Relaxed point defects in Ga2InTe3 (C2/m)

Each is one defect in a periodic cell, named by the atoms that it adds and removes. Nearby atoms may have rearranged, and its site needn't be the most stable one. Unless it was free, the lattice is the bulk crystal's, which may come from another functional.

One In vacancy (Ga16In7Te24, charge +1), relaxed in r2SCAN+rVV10:
47
Lattice="-8.9401 6.2317 -0.2213 -2.4857 4.1545 10.4114 8.9401 10.3862 0.2213" pbc="T T T"
Ga -2.668 10.395 0.69
Ga -2.662 6.225 0.753
Ga -2.657 2.152 0.871
Ga 6.255 8.292 0.99
Te -1.146 8.34 1.485
Te -1.141 12.482 1.509
Te -1.12 4.2 1.643
Te -6.43 8.357 1.698
Te 2.442 6.261 1.833
Te 2.487 10.456 1.826
Ga -4.76 10.446 1.929
Te 7.761 10.408 1.946
Ga -4.751 6.28 2.003
Te 2.436 14.621 1.986
Ga 4.098 8.327 2.131
Ga 4.106 12.578 2.209
In -2.106 8.372 4.178
In 6.142 10.432 4.173
In -2.12 12.503 4.195
In -2.157 4.2 4.309
Te -4.044 10.416 4.507
Te -4.009 6.313 4.58
Te -4.235 14.431 4.565
Te 4.68 12.625 4.874
Te -7.427 7.752 5.818
Te 1.682 10.409 5.825
Te 1.627 5.987 5.878
Te 1.756 14.822 5.889
In -0.161 8.225 6.126
In -9.202 10.026 6.058
In -0.13 12.645 6.118
Ga -6.602 12.37 8.228
Ga -6.654 8.186 8.358
Ga 2.331 10.356 8.415
Te -4.942 10.287 8.518
Te -4.935 14.501 8.458
Ga 2.304 14.618 8.462
Te -4.868 6.194 8.67
Te -10.226 10.358 8.707
Te -1.236 12.49 8.746
Te -1.358 16.684 8.739
Te -1.246 8.278 8.784
Te 3.934 12.505 8.76
Ga -8.7 12.453 9.455
Ga 0.212 10.394 9.596
Ga 0.097 14.691 9.562
Ga 0.139 18.625 9.738

One In vacancy (Ga16In7Te24, charge -1), loosely relaxed in r2SCAN+rVV10:
47
Lattice="-8.9401 6.2317 -0.2213 -2.4857 4.1545 10.4114 8.9401 10.3862 0.2213" pbc="T T T"
Ga -2.68 2.089 0.823
Ga -2.737 6.221 0.768
Ga -2.659 10.383 0.756
Ga 6.32 8.302 1.012
Te -1.195 8.299 1.586
Te -1.129 12.46 1.568
Te -1.236 4.191 1.676
Te -6.478 8.384 1.702
Te 2.483 10.42 1.827
Te 7.856 10.409 1.819
Te 2.442 14.562 1.844
Te 2.514 6.311 1.895
Ga -4.838 6.273 1.983
Ga -4.763 10.455 1.976
Ga 4.195 8.397 2.19
Ga 4.109 12.521 2.226
In -2.109 12.528 4.249
In -2.226 8.384 4.268
In 6.554 10.683 4.343
In -2.273 4.256 4.382
Te -4.166 6.347 4.575
Te -4.089 10.499 4.56
Te -4.014 14.636 4.57
Te 4.575 12.645 4.922
Te -7.403 8.064 5.582
Te 1.867 14.527 5.792
Te 1.609 6.156 5.895
Te 1.681 10.285 5.882
In -0.067 12.525 6.116
In -0.19 3.945 6.18
In -0.266 8.249 6.208
Ga -6.739 8.159 8.129
Ga -6.642 12.387 8.25
Ga 2.318 14.506 8.403
Te -5.034 10.277 8.544
Ga 2.378 10.312 8.463
Te -4.911 14.442 8.528
Te -4.936 6.195 8.595
Te -10.228 10.352 8.613
Te -1.429 16.551 8.684
Te -1.213 12.424 8.759
Te 4.021 12.428 8.787
Te -1.287 8.301 8.884
Ga -8.742 12.44 9.464
Ga 0.149 14.642 9.524
Ga 0.085 18.53 9.556
Ga 0.259 10.386 9.652

One In vacancy (Ga16In7Te24, charge -3), relaxed in r2SCAN+rVV10:
47
Lattice="-8.9401 6.2317 -0.2213 -2.4857 4.1545 10.4114 8.9401 10.3862 0.2213" pbc="T T T"
Ga -2.753 6.208 0.735
Ga -2.706 10.409 0.764
Ga 6.335 8.429 1.024
Ga 6.31 12.365 0.989
Te -1.228 4.186 1.561
Te -1.239 8.307 1.575
Te -6.521 8.352 1.624
Te -1.229 12.478 1.617
Te 7.91 10.419 1.793
Te 2.485 14.515 1.842
Ga -4.859 6.24 1.939
Te 2.54 6.323 1.88
Te 2.484 10.428 1.874
Ga -4.822 10.42 1.954
Ga 4.258 8.45 2.288
Ga 4.232 12.451 2.257
In -2.265 4.116 4.267
In -2.284 8.307 4.254
In -2.311 12.52 4.285
Te -4.184 6.223 4.516
Te -4.188 10.383 4.536
Te -4.062 14.652 4.618
Te 4.927 12.373 4.784
In -1.308 16.621 5.092
Te -7.372 8.199 5.534
Te 1.5 14.64 5.806
Te 1.667 6.25 5.852
Te 1.664 10.399 5.866
In -0.188 4.088 6.093
In -0.241 8.321 6.134
In -0.242 12.517 6.115
Ga -6.784 8.166 8.088
Ga -6.634 12.432 8.212
Ga 2.186 14.553 8.331
Ga 2.34 10.375 8.442
Te -5.004 6.191 8.499
Te -5.063 10.293 8.507
Te -10.228 10.367 8.533
Te -4.934 14.5 8.536
Te -1.279 8.314 8.815
Te -1.285 12.434 8.821
Te 3.937 12.486 8.756
Te -1.494 16.587 8.788
Ga -8.754 12.438 9.394
Ga 0.107 14.653 9.599
Ga 0.078 18.564 9.571
Ga 0.236 10.41 9.651

One In vacancy (Ga16In7Te24, charge -2, atomic moments summing to 0.6 μB), relaxed in r2SCAN+rVV10:
47
Lattice="-8.9401 6.2317 -0.2213 -2.4857 4.1545 10.4114 8.9401 10.3862 0.2213" pbc="T T T"
Ga -2.753 6.209 0.702
Ga -2.709 10.399 0.761
Ga 6.359 8.436 1.035
Ga 6.372 12.36 1.001
Te -1.205 4.202 1.544
Te -6.529 8.347 1.626
Te -1.239 8.3 1.567
Te -1.223 12.473 1.605
Ga -4.856 6.246 1.918
Te 2.563 6.347 1.915
Te 2.497 10.446 1.884
Te 7.968 10.402 1.862
Te 2.534 14.471 1.856
Ga -4.828 10.414 1.95
Ga 4.281 8.469 2.293
Ga 4.295 12.418 2.267
In -2.23 4.19 4.247
In -2.285 8.306 4.249
In -2.306 12.46 4.266
Te -4.203 6.219 4.503
Te -4.214 10.369 4.534
Te -3.933 14.697 4.64
Te 5.069 12.351 4.833
In -1.314 16.613 5.022
Te -7.514 8.148 5.51
Te 1.348 14.664 5.765
Te 1.692 6.262 5.855
Te 1.683 10.401 5.882
In -0.194 4.142 6.113
In -0.239 8.32 6.139
In -0.278 12.442 6.138
Ga -6.811 8.15 8.083
Ga -6.626 12.437 8.217
Ga 2.119 14.587 8.331
Te -5.014 6.172 8.492
Te -5.081 10.271 8.468
Ga 2.343 10.379 8.464
Te -4.926 14.506 8.538
Te -10.227 10.373 8.551
Te -1.548 16.604 8.737
Te -1.273 8.323 8.823
Te -1.313 12.418 8.835
Te 3.898 12.536 8.753
Ga -8.748 12.448 9.402
Ga 0.038 14.658 9.59
Ga 0.055 18.55 9.569
Ga 0.239 10.417 9.678

One Ga vacancy (Ga15In8Te24, charge +1, atomic moments summing to 1.3 μB), relaxed in r2SCAN+rVV10:
47
Lattice="-8.9401 6.2317 -0.2213 -2.4857 4.1545 10.4114 8.9401 10.3862 0.2213" pbc="T T T"
Ga -2.68 2.091 0.734
Ga -2.597 6.226 0.66
Ga -2.574 10.409 0.675
Ga 6.266 8.309 0.951
Te -6.352 8.358 1.435
Te -1.111 8.318 1.525
Te -1.145 4.155 1.567
Te -1.12 12.514 1.551
Ga -4.734 6.242 1.818
Te 7.742 10.407 1.786
Te 2.476 14.591 1.843
Te 2.496 6.247 1.916
Te 2.481 10.441 1.89
Ga -4.693 10.452 1.859
Ga 4.156 8.354 2.158
Ga 4.161 12.526 2.179
In -2.219 4.252 4.204
In -2.184 8.264 4.159
In -2.199 12.493 4.204
In -2.244 16.631 4.232
Te -4.179 6.282 4.435
Te -4.07 10.374 4.463
Te -4.15 14.528 4.522
Te 4.848 12.522 4.77
Te -7.322 8.399 5.594
Te 1.671 14.521 5.845
Te 1.632 10.264 5.864
In -0.224 12.414 6.145
In -0.229 16.613 6.126
In -0.298 8.209 6.23
In -0.301 4.22 6.251
Te -7.39 12.464 7.175
Ga -6.607 8.331 8.177
Ga 2.317 14.498 8.433
Te -4.974 6.209 8.49
Te -4.866 10.297 8.464
Ga 2.323 10.273 8.451
Te -4.857 14.548 8.485
Te -10.5 10.231 8.616
Te 3.957 12.402 8.717
Te -1.561 8.441 8.824
Te -1.258 12.451 8.821
Te -1.283 16.583 8.793
Ga -0.203 6.221 9.434
Ga 0.185 18.695 9.608
Ga 0.181 10.364 9.665
Ga 0.225 14.539 9.659

One Ga vacancy (Ga15In8Te24, charge +3), loosely relaxed in r2SCAN+rVV10:
47
Lattice="-8.9401 6.2317 -0.2213 -2.4857 4.1545 10.4114 8.9401 10.3862 0.2213" pbc="T T T"
Ga -2.723 2.095 0.665
Ga -2.767 6.289 0.769
Ga -2.663 10.388 0.764
Ga 6.266 8.312 0.873
Te -1.199 4.221 1.425
Te -1.15 8.306 1.505
Te -1.138 12.483 1.461
Te -6.515 8.381 1.723
Te 7.751 10.425 1.665
Ga -4.896 6.241 1.938
Te 2.478 6.272 1.923
Te 2.473 10.421 1.854
Te 2.382 14.555 1.86
Ga -4.771 10.457 1.966
Ga 4.178 8.36 2.124
Ga 4.131 12.51 2.136
In -2.277 4.265 4.055
In -2.282 8.259 4.099
In -2.132 12.508 4.144
In -2.198 16.64 4.12
Te -4.214 6.263 4.525
Te -4.035 10.424 4.544
Te -4.081 14.534 4.478
Te 4.878 12.508 4.72
Te -7.368 8.498 5.582
Te 1.667 10.138 5.836
Te 1.685 14.503 5.793
In -0.275 4.425 6.109
In -0.273 8.059 6.102
In -0.176 12.354 6.104
In -0.227 16.603 6.056
Te -6.894 12.437 7.878
Ga -6.747 8.215 8.163
Te -4.963 6.248 8.43
Ga 2.351 10.366 8.415
Ga 2.338 14.503 8.377
Te -5.058 10.324 8.507
Te -4.875 14.528 8.519
Te -10.328 10.335 8.552
Te 4.044 12.436 8.642
Te -1.329 16.532 8.715
Te -1.297 8.358 8.791
Te -1.232 12.417 8.778
Ga -9.083 12.44 9.544
Ga 0.236 14.523 9.617
Ga 0.097 18.63 9.639
Ga 0.264 10.414 9.691

One Ga vacancy (Ga15In8Te24, charge -1), relaxed in r2SCAN+rVV10:
47
Lattice="-8.9401 6.2317 -0.2213 -2.4857 4.1545 10.4114 8.9401 10.3862 0.2213" pbc="T T T"
Te -5.843 8.348 0.568
Ga -2.652 2.118 0.731
Ga -2.459 6.13 0.776
Ga -2.472 10.515 0.79
Ga 6.281 8.295 0.979
Te -1.095 8.339 1.6
Te -1.02 12.583 1.646
Te -1.032 4.076 1.668
Ga -4.651 6.24 1.751
Te 7.733 10.418 1.793
Ga -4.663 10.469 1.786
Te 2.498 14.625 1.84
Te 2.452 6.226 1.928
Te 2.538 10.429 1.882
Ga 4.157 8.295 2.175
Ga 4.176 12.555 2.161
In -2.222 8.318 4.24
In -2.245 16.639 4.244
In -2.258 4.252 4.27
In -2.244 12.463 4.265
Te -4.233 6.315 4.378
Te -4.179 10.375 4.407
Te -4.153 14.543 4.541
Te 4.801 12.501 4.749
Te -7.355 8.374 5.612
Te 1.58 10.305 5.909
Te 1.666 14.503 5.866
In -0.229 16.599 6.144
In -0.259 12.43 6.195
In -0.431 4.114 6.345
In -0.44 8.334 6.35
Te 1.471 6.237 6.403
Ga -6.688 8.285 8.227
Te -4.933 6.224 8.487
Ga 2.185 10.317 8.529
Ga 2.357 14.486 8.454
Te -5.006 10.397 8.558
Te -5.009 14.486 8.577
Te -10.462 10.216 8.652
Te 3.957 12.341 8.746
Ga -6.745 12.434 8.733
Te -1.592 8.446 8.85
Te -1.271 16.529 8.812
Te -1.294 12.508 8.858
Ga 0.093 18.713 9.591
Ga 0.022 10.318 9.659
Ga 0.25 14.529 9.651

One Ga vacancy (Ga15In8Te24, charge -3), relaxed in r2SCAN+rVV10:
47
Lattice="-8.9401 6.2317 -0.2213 -2.4857 4.1545 10.4114 8.9401 10.3862 0.2213" pbc="T T T"
Ga -2.757 6.222 0.681
Ga -2.808 10.414 0.719
Ga -2.684 2.102 0.76
Ga 6.224 8.323 0.986
Te -1.2 4.181 1.569
Te -6.499 8.347 1.618
Te -1.289 8.354 1.559
Te -1.251 12.491 1.618
Te 7.731 10.404 1.826
Te 2.405 6.286 1.874
Te 2.454 10.438 1.88
Te 2.461 14.595 1.869
Ga -4.826 6.365 1.952
Ga -4.889 10.375 1.973
Ga 4.096 8.327 2.171
Ga 4.13 12.538 2.163
In -2.171 4.176 4.265
In -2.221 8.375 4.282
In -2.299 12.472 4.28
In -2.261 16.635 4.272
Te -4.1 6.242 4.544
Te -4.191 14.571 4.547
Te -4.195 10.408 4.568
Te 4.793 12.496 4.748
Te -7.275 8.258 5.668
Te 1.607 6.217 5.884
Te 1.626 10.401 5.891
Te 1.614 14.515 5.906
In -0.212 4.143 6.209
In -0.25 8.259 6.221
In -0.303 12.431 6.191
In -0.267 16.62 6.193
Ga -6.59 8.292 8.268
Te -4.931 6.163 8.539
Te -5.019 10.348 8.513
Ga 2.305 10.361 8.501
Te -5.129 14.486 8.546
Ga 2.324 14.496 8.494
Te -10.191 10.329 8.594
Te 4.014 12.443 8.762
Te -1.363 12.468 8.842
Te -1.314 16.563 8.849
Te -1.155 8.241 8.872
Ga -7.679 12.426 8.855
Ga 0.157 10.369 9.626
Ga 0.176 14.507 9.641
Ga 0.192 18.7 9.608

One Ga vacancy (Ga15In8Te24, charge +2, atomic moments summing to 0.6 μB), relaxed in r2SCAN+rVV10:
47
Lattice="-8.9401 6.2317 -0.2213 -2.4857 4.1545 10.4114 8.9401 10.3862 0.2213" pbc="T T T"
Ga -2.712 2.127 0.706
Ga -2.742 6.315 0.698
Ga -2.555 10.452 0.662
Ga 6.285 8.337 0.924
Te -1.184 4.253 1.429
Te -1.125 8.324 1.473
Te -1.103 12.543 1.548
Te -6.441 8.386 1.59
Ga -4.687 10.464 1.842
Te 7.739 10.461 1.752
Ga -4.853 6.244 1.888
Te 2.515 6.256 1.894
Te 2.488 10.437 1.894
Te 2.398 14.572 1.874
Ga 4.179 8.36 2.141
Ga 4.147 12.54 2.18
In -2.156 4.309 4.127
In -2.268 8.273 4.051
In -2.161 12.504 4.201
In -2.25 16.638 4.19
Te -4.182 6.264 4.474
Te -4.07 10.403 4.45
Te -4.128 14.524 4.505
Te 4.91 12.575 4.758
Te -7.393 8.383 5.586
Te 1.675 14.503 5.835
Te 1.713 10.196 5.856
In -0.354 8.291 6.097
In -0.182 12.361 6.136
In -0.28 16.555 6.11
In -0.242 4.316 6.266
Te -7.139 12.279 7.602
Ga -6.778 8.228 8.17
Ga 2.438 10.286 8.442
Te -5.139 10.366 8.417
Ga 2.32 14.512 8.418
Te -4.997 6.26 8.467
Te -4.67 14.627 8.488
Te -10.542 10.217 8.593
Te 4.008 12.455 8.692
Te -1.342 8.329 8.777
Te -1.198 12.374 8.816
Te -1.345 16.503 8.781
Ga -9.142 12.311 9.406
Ga 0.056 18.633 9.644
Ga 0.311 10.345 9.667
Ga 0.23 14.51 9.662

One Ga vacancy (Ga15In8Te24, charge -2, atomic moments summing to 0.6 μB), relaxed in r2SCAN+rVV10:
47
Lattice="-8.9401 6.2317 -0.2213 -2.4857 4.1545 10.4114 8.9401 10.3862 0.2213" pbc="T T T"
Ga -2.692 2.099 0.756
Ga -2.714 6.184 0.763
Ga -2.753 10.446 0.78
Ga 6.235 8.319 0.993
Te -6.263 8.342 1.33
Te -1.147 4.147 1.559
Te -1.271 8.347 1.583
Te -1.191 12.509 1.619
Te 7.732 10.411 1.812
Te 2.404 6.283 1.909
Te 2.453 10.427 1.879
Te 2.445 14.59 1.882
Ga -4.785 6.29 1.995
Ga -4.832 10.43 2.015
Ga 4.106 8.326 2.184
Ga 4.12 12.529 2.161
In -2.198 4.173 4.232
In -2.259 8.377 4.27
In -2.281 12.48 4.276
In -2.261 16.638 4.256
Te -4.118 6.239 4.58
Te -4.197 10.42 4.605
Te -4.181 14.568 4.556
Te 4.788 12.496 4.74
Te -7.276 8.252 5.636
Te 1.644 10.407 5.899
Te 1.615 14.517 5.899
Te 1.572 6.223 5.987
In -0.24 4.105 6.162
In -0.271 8.312 6.168
In -0.297 12.432 6.196
In -0.275 16.612 6.181
Ga -6.636 8.24 8.253
Te -4.919 6.175 8.532
Ga 2.291 10.386 8.509
Ga 2.321 14.501 8.482
Te -10.071 10.403 8.606
Te -5.28 10.455 8.586
Te -5.309 14.39 8.603
Ga -7.731 12.46 8.746
Te 4.025 12.44 8.766
Te -1.379 12.458 8.846
Te -1.351 16.553 8.835
Te -1.081 8.211 8.856
Ga 0.171 14.509 9.64
Ga 0.17 18.661 9.625
Ga 0.157 10.398 9.655

One Te vacancy (Ga16In8Te23, charge +2), relaxed in r2SCAN+rVV10:
47
Lattice="-8.9401 6.2317 -0.2213 -2.4857 4.1545 10.4114 8.9401 10.3862 0.2213" pbc="T T T"
Ga -2.705 2.07 0.738
Ga -2.665 6.222 0.791
Ga -2.61 10.434 0.792
Ga 6.291 8.313 0.962
Te -6.433 8.37 1.543
Te -1.181 4.156 1.598
Te -1.148 8.316 1.585
Te -1.096 12.505 1.557
Te 7.763 10.421 1.783
Ga -4.831 6.247 1.895
Te 2.464 6.287 1.945
Te 2.456 10.399 1.873
Ga -4.771 10.471 1.901
Te 2.43 14.566 1.885
Ga 4.179 8.356 2.167
Ga 4.116 12.479 2.155
In -2.402 4.197 4.136
In -2.361 8.301 4.123
In -2.168 12.485 4.208
In -2.218 16.645 4.227
Te -4.244 6.274 4.517
Te -4.149 10.452 4.499
Te -4.097 14.528 4.533
Te 4.747 12.439 4.754
Te -7.262 8.424 5.643
Te 1.697 10.218 5.913
Te 1.708 14.515 5.853
In -0.186 12.424 6.137
In -0.203 16.589 6.127
In -0.59 3.787 6.184
In -0.571 8.63 6.201
Ga -6.612 8.288 8.247
Te -4.924 6.221 8.507
Ga 2.348 10.326 8.516
Te -4.874 10.353 8.531
Te -4.846 14.504 8.527
Ga 2.36 14.494 8.45
Ga -6.458 12.441 8.62
Te -10.3 10.337 8.658
Te 4.034 12.407 8.726
Te -1.237 12.442 8.809
Te -1.246 16.589 8.799
Te -1.348 8.351 8.892
Ga -8.812 12.464 9.294
Ga 0.236 10.416 9.726
Ga 0.25 14.532 9.653
Ga 0.216 18.669 9.673

One Te vacancy (Ga16In8Te23, charge -2), relaxed in r2SCAN+rVV10:
47
Lattice="-8.9401 6.2317 -0.2213 -2.4857 4.1545 10.4114 8.9401 10.3862 0.2213" pbc="T T T"
Ga -2.702 6.296 0.742
Ga -2.849 10.299 0.665
Ga -2.622 2.107 0.777
Ga 6.213 8.315 0.969
Te -1.146 4.238 1.534
Te -1.233 8.389 1.534
Te -1.318 12.418 1.513
Te -6.582 8.324 1.728
Te 7.752 10.373 1.83
Te 2.393 6.31 1.909
Te 2.5 10.498 1.9
Te 2.512 14.594 1.876
Ga -4.764 6.319 2.031
Ga -4.901 10.416 1.969
Ga 4.106 8.371 2.175
Ga 4.229 12.579 2.229
In -2.301 12.463 4.219
In -2.243 16.67 4.28
In -1.835 4.344 4.356
In -2.018 8.469 4.435
Te -4.252 10.455 4.528
Te -4.178 14.589 4.535
Te -3.963 6.268 4.565
Te 5.005 12.668 4.788
Te -7.125 8.19 5.631
Te 1.662 10.411 5.838
Te 1.628 14.51 5.873
In -8.633 10.691 6.117
In -0.285 12.409 6.124
In 0.222 7.822 6.211
In -0.218 16.649 6.16
Ga -7.077 12.158 7.925
Ga -6.586 8.227 8.221
Ga 2.195 10.307 8.424
Te -5.275 14.329 8.413
Ga 2.331 14.464 8.448
Te -4.906 6.142 8.549
Te -5.019 10.361 8.514
Te -10.391 10.277 8.573
Te 3.96 12.352 8.75
Te -1.408 8.34 8.775
Te -1.337 12.5 8.801
Te -1.268 16.596 8.83
Ga -8.734 8.346 9.396
Ga -8.976 12.442 9.459
Ga 0.081 10.368 9.638
Ga 0.222 14.537 9.654

One Te vacancy (Ga16In8Te23, charge -4), relaxed in r2SCAN+rVV10:
47
Lattice="-8.9401 6.2317 -0.2213 -2.4857 4.1545 10.4114 8.9401 10.3862 0.2213" pbc="T T T"
Ga -2.706 6.297 0.658
Ga -2.721 2.098 0.761
Ga -2.796 10.307 0.775
Ga 6.157 8.325 1.028
Te -1.209 4.175 1.437
Te -1.204 8.336 1.553
Te -1.343 12.474 1.657
Te 2.358 6.255 1.827
Te -6.56 8.284 1.775
Te 2.374 10.423 1.857
Te 7.662 10.39 1.889
Te 2.516 14.632 1.878
Ga -4.919 10.38 1.998
Ga -4.688 6.34 2.083
Ga 4.025 8.323 2.195
Ga 4.098 12.515 2.177
In -1.902 4.01 4.34
In -2.41 12.384 4.319
In -2.403 16.714 4.328
In -1.94 8.66 4.533
Te -3.784 6.275 4.562
Te -4.509 10.547 4.573
Te -4.257 14.556 4.569
Te 4.677 12.579 4.735
Te -7.156 8.156 5.631
Te 1.782 10.397 5.847
Te 1.448 14.528 5.867
In 0.299 4.585 6.133
In 0.375 7.663 6.141
In -0.298 12.258 6.105
In -0.339 16.751 6.181
Ga -6.764 12.512 7.721
Ga -6.578 8.285 8.193
Ga 2.295 10.326 8.436
Te -4.946 10.361 8.449
Ga 2.234 14.503 8.426
Te -4.975 6.127 8.535
Te -10.215 10.361 8.585
Te -4.954 14.545 8.591
Te -1.212 8.205 8.74
Te -1.353 12.419 8.77
Te 3.937 12.458 8.798
Te -1.306 16.652 8.886
Ga -8.696 8.388 9.405
Ga -8.544 12.396 9.496
Ga 0.134 10.302 9.563
Ga 0.123 14.509 9.624

One Te vacancy (Ga16In8Te23, charge -1, atomic moments summing to 0.6 μB), loosely relaxed in r2SCAN+rVV10:
47
Lattice="-8.9401 6.2317 -0.2213 -2.4857 4.1545 10.4114 8.9401 10.3862 0.2213" pbc="T T T"
Ga -2.724 6.3 0.731
Ga -2.823 10.316 0.681
Ga -2.638 2.108 0.755
Ga 6.221 8.305 0.943
Te -1.176 4.245 1.536
Te -1.214 8.373 1.531
Te -1.282 12.424 1.498
Te -6.592 8.334 1.761
Te 7.751 10.377 1.787
Te 2.418 6.293 1.926
Te 2.499 10.484 1.902
Te 2.487 14.588 1.885
Ga -4.799 6.309 2.006
Ga -4.876 10.405 1.986
Ga 4.124 8.369 2.167
Ga 4.218 12.569 2.217
In -2.246 12.477 4.203
In -2.214 16.651 4.248
In -1.91 4.329 4.34
In -2.093 8.374 4.323
Te -4.157 10.425 4.54
Te -4.15 14.57 4.523
Te -4.036 6.257 4.551
Te 4.992 12.621 4.779
Te -7.221 8.346 5.662
Te 1.616 10.279 5.873
Te 1.661 14.508 5.871
In -0.255 12.398 6.135
In -0.204 16.653 6.148
In 0.003 7.856 6.212
In 0.202 4.613 6.332
Ga -6.997 12.227 8.024
Ga -6.605 8.252 8.238
Te -5.207 14.34 8.429
Ga 2.34 14.474 8.449
Te -4.917 6.172 8.523
Ga 2.235 10.299 8.452
Te -5.014 10.373 8.502
Te -10.333 10.301 8.56
Te 3.974 12.359 8.72
Te -1.368 8.309 8.797
Te -1.302 12.474 8.814
Te -1.268 16.587 8.813
Ga -8.741 8.321 9.417
Ga -8.931 12.423 9.52
Ga 0.124 10.36 9.663
Ga 0.231 14.538 9.658

One Te vacancy (Ga16In8Te23, charge -3, atomic moments summing to 0.6 μB), relaxed in r2SCAN+rVV10:
47
Lattice="-8.9401 6.2317 -0.2213 -2.4857 4.1545 10.4114 8.9401 10.3862 0.2213" pbc="T T T"
Ga -2.708 6.305 0.693
Ga -2.808 10.328 0.718
Ga -2.664 2.106 0.77
Ga 6.195 8.324 0.991
Te -1.188 4.215 1.5
Te -1.221 8.37 1.542
Te -1.312 12.462 1.589
Te -6.56 8.318 1.744
Te 2.384 6.287 1.876
Te 7.719 10.383 1.855
Te 2.44 10.461 1.879
Te 2.521 14.614 1.868
Ga -4.73 6.334 2.047
Ga -4.894 10.409 1.983
Ga 4.075 8.354 2.181
Ga 4.169 12.545 2.2
In -2.342 12.439 4.27
In -2.309 16.691 4.298
In -1.885 4.21 4.361
In -1.979 8.544 4.472
Te -4.21 14.574 4.549
Te -3.901 6.284 4.559
Te -4.34 10.483 4.55
Te 4.846 12.618 4.758
Te -7.156 8.17 5.623
Te 1.719 10.399 5.845
Te 1.555 14.51 5.881
In -8.635 10.76 6.034
In -0.287 12.338 6.124
In 0.275 7.749 6.191
In -0.273 16.678 6.171
Ga -6.945 12.315 7.805
Ga -6.586 8.258 8.196
Ga 2.238 10.308 8.434
Ga 2.29 14.472 8.45
Te -4.943 6.135 8.541
Te -4.985 10.357 8.481
Te -5.123 14.424 8.502
Te -10.322 10.303 8.586
Te -1.337 8.278 8.771
Te 3.953 12.391 8.771
Te -1.349 12.46 8.792
Te -1.291 16.612 8.854
Ga -8.717 8.358 9.391
Ga -8.785 12.415 9.465
Ga 0.098 10.333 9.605
Ga 0.174 14.519 9.643

One interstitial In atom (Ga16In9Te24, charge +3), relaxed in r2SCAN+rVV10:
49
Lattice="-8.9401 6.2317 -0.2213 -2.4857 4.1545 10.4114 8.9401 10.3862 0.2213" pbc="T T T"
In 0.037 10.385 0.082
Ga -2.596 2.082 0.695
Ga -2.767 6.174 0.73
Ga 6.221 8.372 0.9
Ga -3.12 10.385 0.875
Te -1.185 4.203 1.583
Te -1.431 12.434 1.648
Te -6.675 8.29 1.717
Te -1.434 8.379 1.653
Te 2.628 10.453 1.728
Te 7.764 10.369 1.769
Te 2.272 6.345 1.926
Te 2.476 14.586 1.87
Ga -4.856 6.328 1.999
Ga -5.153 10.427 2.149
Ga 4.241 12.621 2.149
Ga 4.133 8.244 2.184
In -2.263 16.632 4.19
In -2.228 4.2 4.252
In -2.369 12.46 4.42
In -2.338 8.389 4.459
Te -4.164 6.245 4.562
Te -4.186 14.588 4.558
Te -4.289 10.423 4.674
Te 4.821 12.481 4.737
Te -7.266 8.29 5.621
Te 1.786 14.504 5.722
Te 1.636 6.221 5.895
Te 1.7 10.34 5.857
In -0.119 12.46 6.009
In -0.159 16.539 5.964
In -0.249 4.115 6.158
In -0.226 8.297 6.224
Ga -6.572 8.21 8.184
Ga 2.661 14.502 8.243
Ga -6.707 12.338 8.264
Te -4.753 6.246 8.47
Te -4.967 10.34 8.528
Ga 2.331 10.431 8.455
Te -10.233 10.339 8.602
Te 4.177 12.356 8.703
Te -5.069 14.481 8.675
Te -1.081 12.493 8.774
Te -1.09 16.54 8.768
Te -1.305 8.327 8.868
Ga -8.666 8.348 9.44
Ga -8.817 12.46 9.492
Ga 0.619 14.543 9.501
Ga 0.236 10.335 9.726

One interstitial In atom (Ga16In9Te24, charge -1), relaxed in r2SCAN+rVV10:
49
Lattice="-8.9401 6.2317 -0.2213 -2.4857 4.1545 10.4114 8.9401 10.3862 0.2213" pbc="T T T"
Ga -2.856 6.166 0.715
Ga -2.757 10.333 0.695
Ga -2.663 2.14 0.8
Ga 6.267 8.362 0.989
Te -1.244 8.209 1.285
Te -1.242 12.447 1.527
Te -1.239 4.228 1.663
Te -6.569 8.309 1.763
Te 2.649 10.403 1.778
Te 7.73 10.428 1.867
Te 2.35 14.502 1.862
Ga -4.932 6.221 2.014
Te 2.5 6.237 1.968
Ga -4.8 10.324 2.023
Ga 4.208 8.244 2.243
Ga 4.177 12.582 2.23
In 0.023 10.057 3.546
In -1.993 7.706 4.192
In -2.363 4.174 4.302
In -2.159 12.317 4.278
In -2.288 16.595 4.308
Te -3.919 10.135 4.496
Te -4.43 6.134 4.589
Te -4.092 14.418 4.596
Te 4.725 12.422 4.829
Te -7.373 8.474 5.631
Te 1.741 14.625 5.805
Te 2.051 10.522 5.912
Te 1.408 6.549 6.004
In -0.211 16.672 6.117
In -0.354 4.378 6.187
In -0.081 12.439 6.154
In -0.544 8.893 6.429
Ga -6.69 8.325 8.191
Ga -6.709 12.543 8.261
Ga 2.376 14.561 8.392
Te -5.065 10.4 8.496
Ga 2.364 10.355 8.527
Te -4.888 14.534 8.503
Te -4.946 6.278 8.558
Te -10.258 10.413 8.669
Te -1.219 12.406 8.786
Te 4.03 12.494 8.794
Te -1.298 16.588 8.779
Te -1.461 8.308 9.172
Ga -8.787 12.517 9.547
Ga 0.238 14.528 9.529
Ga 0.159 18.696 9.641
Ga 0.211 10.321 9.723
